Relaxed crystal structures

H4TeO5 (C2/c), relaxed in HSE06:
{"group": "C2/c", "cell": {"a": 8.539, "b": 6.753, "c": 7.387, "beta": 114.15}, "sites": [["Te", "4a", 0, 0, 0], ["O", "4e", 0, 0.0747, 0.25], ["O", "8f", 0.2418, 0.0377, 0.1005], ["O", "8f", 0.9611, 0.2744, 0.9288], ["H", "8f", 0.2882, 0.1008, 0.2314], ["H", "8f", 1.0691, 0.3382, 0.9483]]}

La2H2TeF2 (R-3m), relaxed in HSE06:
{"group": "R-3m", "cell": {"a": 4.201, "c": 24.131}, "sites": [["Te", "3a", 0, 0, 0], ["La", "6c", 0, 0, 0.2383], ["H", "6c", 0, 0, 0.1386], ["F", "6c", 0, 0, 0.4366]]}

Sr3(CN2)2Te (Pnnm), relaxed in HSE06:
{"group": "Pnnm", "cell": {"a": 5.127, "b": 6.522, "c": 12.532}, "sites": [["Te", "2a", 0, 0, 0], ["Sr", "2c", 0, 0.5, 0], ["Sr", "4f", 0, 0.5, 0.3222], ["C", "4e", 0, 0, 0.3323], ["N", "8h", 0.1969, 0.1067, 0.3329]]}

Ba3(CN2)2Te (Pnnm), relaxed in HSE06:
{"group": "Pnnm", "cell": {"a": 5.278, "b": 6.877, "c": 13.436}, "sites": [["Te", "2a", 0, 0, 0], ["Ba", "2c", 0, 0.5, 0], ["Ba", "4f", 0, 0.5, 0.3229], ["C", "4e", 0, 0, 0.3335], ["N", "8h", 0.1891, 0.1041, 0.3339]]}

Ba2Be2O3Te (R32), relaxed in HSE06:
{"group": "R32", "cell": {"a": 4.983, "c": 23.635}, "sites": [["Te", "3a", 0, 0, 0], ["Ba", "6c", 0, 0, 0.4204], ["Be", "6c", 0, 0, 0.1653], ["O", "9e", 0.3888, 0, 0.5]]}

Sr2Be2O3Te (R32), relaxed in HSE06:
{"group": "R32", "cell": {"a": 4.867, "c": 22.027}, "sites": [["Te", "3a", 0, 0, 0], ["Sr", "6c", 0, 0, 0.4207], ["Be", "6c", 0, 0, 0.1646], ["O", "9e", 0.3699, 0, 0.5]]}

Sr2Be2O3Te (P-6), relaxed in HSE06:
{"group": "P-6", "cell": {"a": 4.853, "c": 7.507}, "sites": [["Te", "1d", "1/3", "2/3", 0.5], ["Sr", "2g", 0, 0, 0.2333], ["Be", "1c", "1/3", "2/3", 0], ["Be", "1e", "2/3", "1/3", 0], ["O", "3j", 0.3698, 0.0012, 0]]}

Sr3Be2O3Te2 (R32), relaxed in HSE06:
{"group": "R32", "cell": {"a": 4.849, "c": 33.42}, "sites": [["Sr", "3a", 0, 0, 0], ["Te", "6c", 0, 0, 0.2768], ["Sr", "6c", 0, 0, 0.4476], ["Be", "6c", 0, 0, 0.168], ["O", "9e", 0.3688, 0, 0.5]]}

BaSr2Be2O3Te2 (R32), relaxed in HSE06:
{"group": "R32", "cell": {"a": 4.882, "c": 34.395}, "sites": [["Ba", "3a", 0, 0, 0], ["Te", "6c", 0, 0, 0.2731], ["Sr", "6c", 0, 0, 0.4493], ["Be", "6c", 0, 0, 0.168], ["O", "9e", 0.371, 0, 0.5]]}

BaSr2Be2O3TeSe (R3), relaxed in HSE06:
{"group": "R3", "cell": {"a": 4.839, "c": 33.309}, "sites": [["Ba", "3a", 0, 0, 0], ["Te", "3a", 0, 0, 0.7294], ["Se", "3a", 0, 0, 0.2776], ["Sr", "3a", 0, 0, 0.4538], ["Sr", "3a", 0, 0, 0.5591], ["Be", "3a", 0, 0, 0.1748], ["Be", "3a", 0, 0, 0.8385], ["O", "9b", 0.3678, -0.0002, 0.5066]]}
